Relaxed structures: amorphous Y0.5Zr0.5O1.07N0.46 on 4H-SiC

The learned potential PET-MAD made the insulator by melting and quenching. DFT then relaxed each cell, the stacks only partly.

A cell of the glass alone (N18O43Y20Zr20), relaxed in r2SCAN:
101
Lattice="11.3155 -0.1305 -0.5872 -0.1305 11.5092 0.3478 -0.5872 0.3478 11.166" pbc="T T T"
Y 9.975 2.218 -0.409
Zr 10.277 6.149 -0.15
Y 10.566 9.653 -0.109
O 7.919 10.163 0.076
Y 1.751 4.298 0.244
O 3.239 8.793 0.478
O 9.432 4.412 0.587
O 3.19 6.148 0.71
Zr 4.865 1.892 0.817
N 9.371 7.655 0.781
N 6.024 7.229 1.005
N 6.365 0.353 1.205
N 6.241 3.438 1.22
Zr 2.686 10.835 1.316
N 9.031 1.431 1.37
Zr 1.792 7.602 1.516
O 0.608 3.048 1.701
O 0.651 5.866 1.721
Zr 8.215 11.141 1.91
N 3.055 1.077 2.032
O 1.064 9.702 2.012
Y 5.111 5.201 2.095
O 9.871 9.867 2.229
Zr 5.322 8.555 2.453
Zr 7.29 2.186 2.565
Y 10.458 4.03 2.599
O 3.979 10.039 2.748
Y 8.832 7.752 2.881
Zr 2 2.482 3.145
N 3.2 4.146 3.084
O 4.337 7.069 3.352
O 8.146 0.194 3.6
O 5.513 1.873 3.575
O 1.653 7.717 3.596
N 8.794 2.918 3.799
O 9.286 5.79 3.763
N 6.88 8.694 3.795
Y 4.162 0.137 3.927
O 6.252 4.982 4.038
Zr 0.313 9.68 3.957
Zr 2.546 5.837 4.142
O 10.508 8.179 4.303
O 0.214 2.472 4.409
Zr 9.824 1.169 4.586
O 0.715 5.106 4.73
O 2.874 1.714 5.003
O 2.067 10.23 4.987
O -0.332 11.307 5.048
Zr 8.103 4.416 5.082
Y 4.798 3.429 5.18
Zr 7.278 10.24 5.245
Zr 10.743 6.356 5.339
Y 5.66 6.884 5.287
N 3.806 5.528 5.639
O 5.503 10.845 5.682
O 6.913 3.092 5.992
N 10.033 4.427 6.091
Y 1.519 0.191 6.219
Y 0.694 3.584 6.4
O 7.355 6.092 6.427
O 8.673 11.509 6.401
Y 2.457 8.677 6.525
O 1.273 6.855 6.816
O 4.522 8.046 6.839
O -0.235 1.577 6.989
N 9.957 7.019 7.124
N 7.196 9.236 7.053
O 3.37 10.568 7.428
O 4.61 3.382 7.454
Zr 8.156 7.5 7.737
Zr 5.264 9.894 7.717
Y 3.408 5.763 7.812
O 0.909 9.759 7.897
Y 6.527 2.387 8.007
O 1.975 4.169 8.079
Y 9.593 4.735 8.242
O 1.986 0.95 8.29
Zr 8.278 10.907 8.306
N 6.359 11.596 8.632
Y 3.255 2.586 8.939
Y 0.339 7.782 8.926
O 2.593 7.789 8.986
Zr 0.028 1.247 9.137
N 7.99 3.474 9.236
O 8.869 9.158 9.19
N 9.589 0.457 9.307
Y 2.452 10.359 9.474
N 8.055 6.484 9.553
O 4.78 6.006 9.655
N 4.884 9.493 9.808
O 5.24 2.085 9.947
O -0.141 3.043 9.929
O -0.206 5.84 10.101
Y 6.751 4.789 10.48
Zr 3.911 7.604 10.589
Zr 5.543 11.475 10.625
O 3.554 0.314 10.668
Y 7.048 8.37 10.675
O 0.73 11.297 10.812
O 2.91 3.392 10.941
O -0.077 8.323 11.12

A cell of the glass alone (N18O43Y20Zr20), relaxed in r2SCAN:
101
Lattice="11.3783 0.2959 -0.2707 0.2959 11.3638 0.0407 -0.2707 0.0407 11.4218" pbc="T T T"
Zr 9.253 1.393 0.119
N 11.107 11.167 0.349
Y 0.23 6.628 0.417
O 8.283 11.068 0.445
Zr 4.143 1.445 0.483
Y 3.684 9.11 0.633
O 4.234 3.791 0.673
O 7.507 5.302 0.677
O 11.127 2.48 0.823
Zr 1.109 0.489 1.149
Zr 1.386 3.707 1.124
Zr 7.117 7.285 1.172
O 5.869 8.97 1.194
Y 9.896 9.519 1.31
Y 6.38 3.576 1.527
N 3.686 11.236 1.53
O 11.114 5.156 1.605
N 8.314 2.248 1.742
O 5.618 1.54 1.785
Zr 4.004 5.793 1.776
O 8.495 8.025 2.339
N 0.288 7.869 2.404
O 2.28 2.229 2.526
Y 9.892 3.561 2.524
N 2.295 5.049 2.541
O 3.368 7.869 2.476
O 5.739 6.555 2.551
Y 7.194 0.377 2.792
N 1.387 10.935 3.128
O 9.402 10.516 3.24
O 5.072 4.041 3.256
Zr 3.009 0.411 3.453
Zr 1.72 8.752 3.474
O 11.011 2.307 3.811
Y 5.323 8.332 3.839
Y 0.331 5.893 3.861
Zr 3.102 3.647 4.028
O 6.811 9.87 4.213
O 3.684 9.884 4.306
Y 10.982 11.613 4.324
Zr 8.626 8.818 4.368
N 9.924 4.718 4.576
O 7.048 1.217 4.774
N 3.775 1.826 4.799
O 10.119 7.437 4.793
O 1.594 7.445 5.014
Y 6.016 3.054 5.22
O 7.385 7.303 5.208
N 1.479 4.13 5.361
Zr 11.12 3.388 5.56
O 4.215 4.702 5.734
Zr 8.825 5.933 5.828
O 1.063 9.993 5.828
O 7.247 4.67 6.018
O 4.668 7.962 5.974
O 9.118 9.856 5.97
N 10.564 1.332 6.323
Zr 3.438 9.476 6.309
Y 7.188 10.871 6.547
Y 0.086 7.933 6.703
Y 5.762 6.181 6.828
Y 3.494 1.827 6.959
Zr 2.556 5.064 6.966
N 4.561 10.879 7.218
O 5.452 2.547 7.36
O 9.892 6.836 7.372
O 7.619 1.136 7.735
Zr 0.544 11.044 7.658
N 10.623 3.81 7.762
N 1.27 6.427 7.963
Zr 9.425 1.999 8.119
O 2.409 9.346 8.097
O 1.921 0.767 8.171
O 11.034 9.597 8.181
N 2.607 3.539 8.272
O 4.067 6.026 8.296
O 7.342 6.33 8.338
Zr 11.157 5.594 8.64
O 7.363 9.769 8.588
Y 8.705 8.072 8.943
N 10.744 0.856 9.087
Zr 6.293 2.037 9.104
Zr 3.668 10.835 9.126
Y 2.777 7.526 9.312
Y 1.021 2.429 9.407
N 8.255 2.595 9.922
O 5.802 3.82 9.944
Y 3.747 4.572 10.001
Y 7.809 4.968 10.015
O 9.755 6.139 10.034
O 4.366 9.182 10.034
N 4.807 0.77 10.098
Zr 0.151 9.814 10.419
Y 6.508 9.97 10.602
N 0.998 4.681 10.685
O 10.131 8.707 10.733
O 7.442 7.984 10.809
O 2.026 10.712 10.763
O 1.443 8.156 10.949
O 1.92 2.052 11.346
O 3.724 6.516 11.292

A cell of the glass alone (N18O43Y20Zr20), relaxed in r2SCAN:
101
Lattice="11.4735 0.0897 0.3077 0.0897 11.5365 -0.2759 0.3077 -0.2759 11.2475" pbc="T T T"
O 10.45 8.897 0.489
O 8.849 6.542 0.765
Y 11.485 10.772 0.801
Y 5.98 10.106 0.933
Zr 1.084 4.172 1.149
Zr 4.224 4.409 1.113
Y 10.042 2.364 1.234
N 1.584 6.249 1.289
Zr 6.39 2.453 1.47
Y 2.822 1.162 1.649
Y 6.617 6.655 1.695
Y 10.823 7.038 1.718
O 0.679 2.175 1.94
O 6.409 4.475 1.971
O 7.538 8.848 2.005
O 6.75 0.445 2.16
O 4.458 6.365 2.223
O 1.321 10.783 2.192
O 4.244 10.718 2.276
N 4.576 2.401 2.439
O 8.339 2.67 2.421
O 10.052 0.403 2.517
O 10.729 4.733 2.586
O 2.454 4.31 2.76
Zr 2.803 6.352 3.262
Zr 8.289 0.809 3.558
O 10.248 7.923 3.598
Zr 2.667 10.256 3.635
O 2.25 8.284 3.759
Y 0.295 0.894 3.87
O 2.574 0.981 3.89
Y 7.876 4.263 3.915
O 7.224 6.447 3.875
Y 5.173 0.673 4.047
Y 8.159 8.672 4.071
O 6.995 2.159 4.516
Y 3.114 3.189 4.545
Zr 11.356 4.622 4.572
N 7.632 10.934 4.583
O 0.965 6.159 4.88
N 3.834 5.562 5.024
O 6.15 8.392 5.104
O 4.141 10.569 5.139
O 9.722 1.252 5.163
N 0.659 2.875 5.208
Y 11.65 8.403 5.152
N 1.147 10.625 5.19
N 9.626 4.369 5.456
Zr 5.758 6.359 5.5
N 4.37 1.914 5.761
O 6.748 4.625 5.778
N 9.783 9.483 6.13
Zr 8.948 11.327 6.11
Zr 5.041 9.275 6.467
Y 6.197 2.65 6.588
Y 3.004 0.615 6.817
Zr 10.398 2.695 6.848
Y 2.427 6.357 6.759
O 4.283 7.534 6.907
O 0.786 8.117 7.168
Y 8.483 5.048 7.298
O 7.137 6.792 7.277
Zr 11.72 10.538 7.408
O 8.283 2.777 7.514
N 10.477 0.752 7.908
Y 8.528 8.687 7.885
O 4.336 10.743 7.9
O 8.117 11.059 7.933
O 6.381 9.249 7.98
O 10.499 4.181 8.187
O 1.764 11.169 8.239
O 5.638 4.071 8.346
O 2.775 2.216 8.411
O 6.135 1.327 8.566
N 2.626 5.348 8.708
Zr 6.251 10.997 8.988
N 10.537 9.863 9.143
Zr 3.826 3.799 9.314
N 9.542 7.219 9.282
Y 6.14 6.275 9.361
Zr 11.529 8.066 9.454
Zr 7.13 2.879 9.579
O 7.905 4.803 9.567
Zr 3.092 10.221 9.57
Zr 9.441 0.092 9.707
Y 1.32 1.687 9.874
N 2.166 8.472 9.964
Y 10.12 5.067 10.16
O 0.383 6.248 10.313
O 7.835 10.331 10.395
Zr 2.551 6.448 10.527
O 4.931 10.583 10.526
N 4.47 5.443 10.73
O 8.49 1.839 10.755
O 10.967 0.605 11.012
N 5.749 2.877 11.03
N 6.753 7.672 10.981
O 2.127 -0.047 11.113
Zr 8.734 8.091 11.061
N 2.876 3.04 11.235
O 11.461 3.448 11.156

A cell of the glass alone (N18O43Y20Zr20), relaxed in r2SCAN:
101
Lattice="11.1931 0.2145 0.0492 0.2145 11.4797 -0.2069 0.0492 -0.2069 11.4374" pbc="T T T"
N 9.725 11.25 -0.075
Zr 9.964 6.712 0.229
O 3.93 11.493 0.257
O 6.79 0.193 0.374
Zr 6.038 3.944 0.446
N 0.553 7.35 0.503
N 8.94 8.373 0.815
Y 0.228 3.12 0.946
O 6.07 9.083 0.898
Y 11.013 9.776 1.098
Zr 8.643 1.379 1.199
Zr 3.593 2.041 1.213
Y 3.553 9.39 1.213
O 9.877 5.028 1.374
N 6.648 5.924 1.448
O 3.842 7.093 1.534
N 7.418 3.135 1.78
Zr 6.301 10.903 2.017
O 1.477 4.507 2.148
N 4.437 3.804 2.18
O 10.197 2.148 2.261
Y 1.753 6.698 2.342
Zr 7.512 7.947 2.284
O 1.813 9.004 2.518
O 4.86 1.068 2.616
O 2.023 1.81 2.709
Zr 8.294 4.761 2.66
Zr 4.996 5.81 2.905
O 7.605 0.71 2.951
O 4.587 10.094 3.099
O 10.535 10.812 3.067
N 7.356 9.68 3.342
O 8.589 6.756 3.534
Y 6.017 2.594 3.705
Zr 2.499 3.698 3.727
O 6.412 4.754 4.027
O 5.878 7.359 3.995
Y 3.249 0.325 4.094
Y 11.173 1.522 4.09
O 3.236 5.676 4.092
Y 0.65 9.334 4.345
Zr 8.797 10.888 4.321
O 0.82 7.012 4.4
O 8.981 4.413 4.636
O 3.877 2.435 4.83
N 0.874 3.275 4.905
O 1.568 11.31 4.891
Y 5.683 9.367 5.063
O 9.32 1.242 5.161
Y 10.789 5.572 5.422
Y 7.35 6.234 5.357
O 9.965 9.7 5.494
O 7.335 10.795 5.84
Y 2.57 6.993 5.907
N 4.334 11.229 5.895
O 6.364 2.399 5.962
Y 8.563 2.924 6.308
O 1.543 9.047 6.383
O 4.266 8.226 6.512
Zr 4.493 1.671 6.713
N 1.492 5.307 6.857
O 6.992 7.748 6.925
Zr 1.272 3.199 6.962
O 9.851 6.96 6.982
Zr 2.431 10.885 6.961
O 2.351 1.466 7.139
O 10.434 3.901 7.251
N 7.6 4.884 7.547
Y 10.686 9.088 7.47
Zr 7.685 11.438 7.684
O 3.845 3.4 8.071
O 5.789 1.321 8.348
N 8.742 1.556 8.32
Zr 8.264 6.605 8.312
Y 5.351 8.54 8.356
N 0.869 11.096 8.56
Y 6.05 3.641 8.664
Zr 0.566 5.548 8.699
N 9.142 10.221 8.652
O 0.832 7.635 8.776
O 3.62 10.843 8.819
O 6.496 10.264 8.99
O 1.057 3.467 9.067
Y 9.359 3.537 9.396
Zr 9.999 0.339 9.633
N 9.784 5.841 9.705
O 6.974 7.538 9.696
Zr 3.036 3.725 9.906
N 2.183 5.578 10.07
O 5.024 4.934 10.249
O 4.022 8.11 10.19
Zr 2.187 11.276 10.184
Y 5.185 0.336 10.253
O 7.393 3.514 10.34
Zr 1.976 7.644 10.375
Y 8.03 9.589 10.651
O 9.966 2.195 10.994
N 4.649 2.438 10.956
O 1.985 1.949 11.241
Y 5.494 6.837 11.2
N 1.766 9.652 11.232

A cell of the glass alone (N18O43Y20Zr20), relaxed in r2SCAN:
101
Lattice="11.2905 0.3137 -0.2509 0.3137 11.536 -0.0511 -0.2509 -0.0511 11.3436" pbc="T T T"
Zr 7.935 6.823 -0.166
Zr 2.62 7.022 0.133
O 0.913 5.786 0.293
N 10.988 3.647 0.477
O 9.82 7.624 0.469
N 0.092 0.056 0.588
Y 10.364 9.888 0.563
Zr 6.861 1.598 0.861
Zr 1.852 3.819 0.923
Zr 10.145 1.908 0.982
N 2.833 1.979 1.029
O 7.114 8.339 1.013
N 3.011 10.301 1.064
O 6.567 11.301 1.15
Y 5.156 5.26 1.204
O 4.102 7.3 1.417
Y 10.552 5.752 1.662
Zr 1.689 0.343 1.955
O 5.992 3.128 1.979
O 8.432 1.629 2.257
O 8.448 5.228 2.373
O 3.504 4.526 2.531
Zr 3.312 8.996 2.571
O 10.244 10.196 2.609
O 11.152 1.586 2.837
Y 6.871 9.816 2.778
O 1.011 4.336 2.914
O 1.938 7.285 3.099
Y 4.225 2.566 3.274
O 10.3 6.94 3.528
Y 7.645 3.252 3.643
O 1.88 10.192 3.615
N 4.821 9.618 3.695
O 2.474 1.334 3.752
Y 0.234 8.459 4.039
Zr 2.512 5.531 4.06
Zr 8.323 6.509 4.062
Y 9.668 0.268 4.231
N 7.161 8.121 4.217
O 7.878 10.987 4.443
Y 0.327 2.899 4.621
O 5.924 2.163 4.734
O 4.175 6.582 4.809
O 7.171 5.011 4.867
N 9.397 2.621 5.07
O 3.715 3.881 5.138
Zr 5.293 8.351 5.238
O 10.138 9.637 5.176
Zr 2.404 11.548 5.195
O 0.987 5.058 5.44
O 9.042 7.127 5.925
Zr 8.257 9.284 5.861
Y 6.355 0.444 6.139
Y 5.371 5.166 6.193
O 0.935 7.77 6.19
N 0.68 11.16 6.183
N 1.619 2.074 6.288
O 6.305 9.797 6.345
N 3.892 0.359 6.415
Zr 11.036 6.395 6.472
Zr 3.519 2.413 6.609
O 6.262 7.078 6.839
Zr 8.696 3.196 6.934
O 3.872 8.649 6.881
Zr 10.962 10.027 7.11
N 8.911 10.726 7.189
O 9.808 4.956 7.28
O 7.05 4.529 7.691
O 3.797 5.994 7.744
Zr 2.29 7.5 7.71
O 7.193 1.829 7.77
Y 8.145 6.456 7.897
O 10.25 8.071 7.894
Zr 3.756 10.473 7.907
Y 0.54 1.164 8.047
N 9.91 2.425 8.339
O 1.827 9.391 8.324
N 4.053 3.157 8.502
N 0.996 5.913 8.475
Y 5.194 7.729 8.667
O 11.137 11.244 8.787
Y 8.745 0.536 9.035
Zr 2.716 4.709 9.15
O 2.385 0.352 9.241
N 5.024 9.943 9.22
Y 6.297 3.309 9.373
Y 10.645 4.11 9.548
N 7.205 7.803 9.586
O 3.114 7.547 9.75
N 1.543 3.115 9.904
O 9.147 5.756 9.901
Y 10.755 7.308 9.853
Zr 3.198 1.857 10.328
Y 1.578 10.286 10.434
O 5.227 1.908 10.716
O 8.577 10.703 10.686
Y 6.629 9.807 10.752
O 8.048 2.068 10.869
O 6.35 5.161 10.902
N 3.196 5.006 11.144
O 0.684 8.441 11.191

A cell of the glass alone (N18O43Y20Zr20), relaxed in r2SCAN:
101
Lattice="11.3847 -0.1344 0.2214 -0.1344 11.057 0.073 0.2214 0.073 11.7973" pbc="T T T"
O 1.161 3.324 0.055
Zr 0.425 5.066 0.591
O 2.11 0.988 0.883
Y 0.079 7.951 0.917
Y 8.171 6.078 1.137
O 8.086 10.781 1.084
O 9.177 8.173 1.162
O 4.944 0.287 1.335
Zr 3.551 9.662 1.272
O 1.482 9.502 1.389
O 5.987 5.446 1.451
Y 0.075 1.871 1.627
Y 3.558 5.292 1.749
N 4.238 7.786 1.733
O 9.079 2.16 1.91
N 1.385 6.115 1.972
Y 6.969 1.123 2.143
Zr 3.307 1.416 2.435
O 10.985 3.866 2.551
Y 9.091 9.603 2.828
N 4.287 3.139 2.89
O 11.07 -0.023 3.23
N 8.247 5.271 3.236
O 10.968 8.162 3.322
O 1.671 2.158 3.521
N 3.13 10.527 3.457
Zr 9.292 3.569 3.589
Y 6.093 4.564 3.568
Zr 1.038 9.726 3.61
Zr 3.98 7.704 3.813
O 7.226 2.627 3.872
O 4.239 5.748 3.946
Y 0.43 6.264 4.036
O 7.5 10.806 3.954
O 7.973 8.165 4.123
O 2.064 7.937 4.451
Y 3.071 3.575 4.925
Y 0.284 1.352 5.045
O 10.024 5.001 5.147
Zr 8.491 6.335 5.078
O 9.562 2.059 5.166
N 4.978 8.796 5.151
Zr 7.596 1.226 5.302
O 1.758 5.212 5.383
N 0.787 10.233 5.533
Zr 3.888 10.648 5.542
O 6.906 5.293 5.648
Zr 6.889 9.245 5.581
N 5.839 0.335 5.979
O 2.643 1.358 6.296
O 11.194 7.316 6.301
O 4.53 3.504 6.505
Zr 1.648 8.226 6.545
O 0.262 3.029 6.611
O 8.089 7.773 6.631
O 8.251 10.63 6.615
Y 9.934 9.161 7.247
N 2.992 9.783 7.213
O 7.592 2.132 7.273
Y 0.744 5.041 7.287
Y 6.437 4.015 7.407
Zr 1.498 0.036 7.535
O 10.855 0.339 7.506
Y 9.838 2.176 7.657
O 6.217 9.275 7.964
Zr 6.94 0.165 8.109
O 0.508 9.209 8.105
N 2.085 7 8.2
Y 3.713 2.389 8.256
O 7.845 5.166 8.705
Y 7.247 7.386 8.719
N 2.167 4.002 8.936
O 10.712 6.014 8.926
Y 4.178 9.258 8.997
O 5.131 0.498 9.079
O 5.359 3.483 9.242
O 9.041 8.601 9.17
N 1.919 1.026 9.35
Zr 0.496 7.594 9.475
O 4.9 7.256 9.558
N 10.258 3.122 9.706
Zr 3.056 5.766 9.774
N 7.765 0.307 9.974
Zr 0.881 2.728 9.987
Zr 9.362 4.965 10.049
O 0.293 9.226 10.848
N 1.535 6.519 10.904
Zr 5.869 0.289 11.023
N 7.429 6.962 11.023
N 3.466 10.104 11.047
Y 6.146 4.077 11.198
Y 8.378 9.252 11.209
Zr 1.528 10.852 11.189
Y 9.013 1.806 11.425
N 4.317 5.423 11.413
O 6.078 9.369 11.41
O 11.24 1.059 11.596
O 8.325 4.113 11.57
Zr 5.508 7.218 11.614
O 10.339 5.879 11.845
O 6.673 2.022 11.884
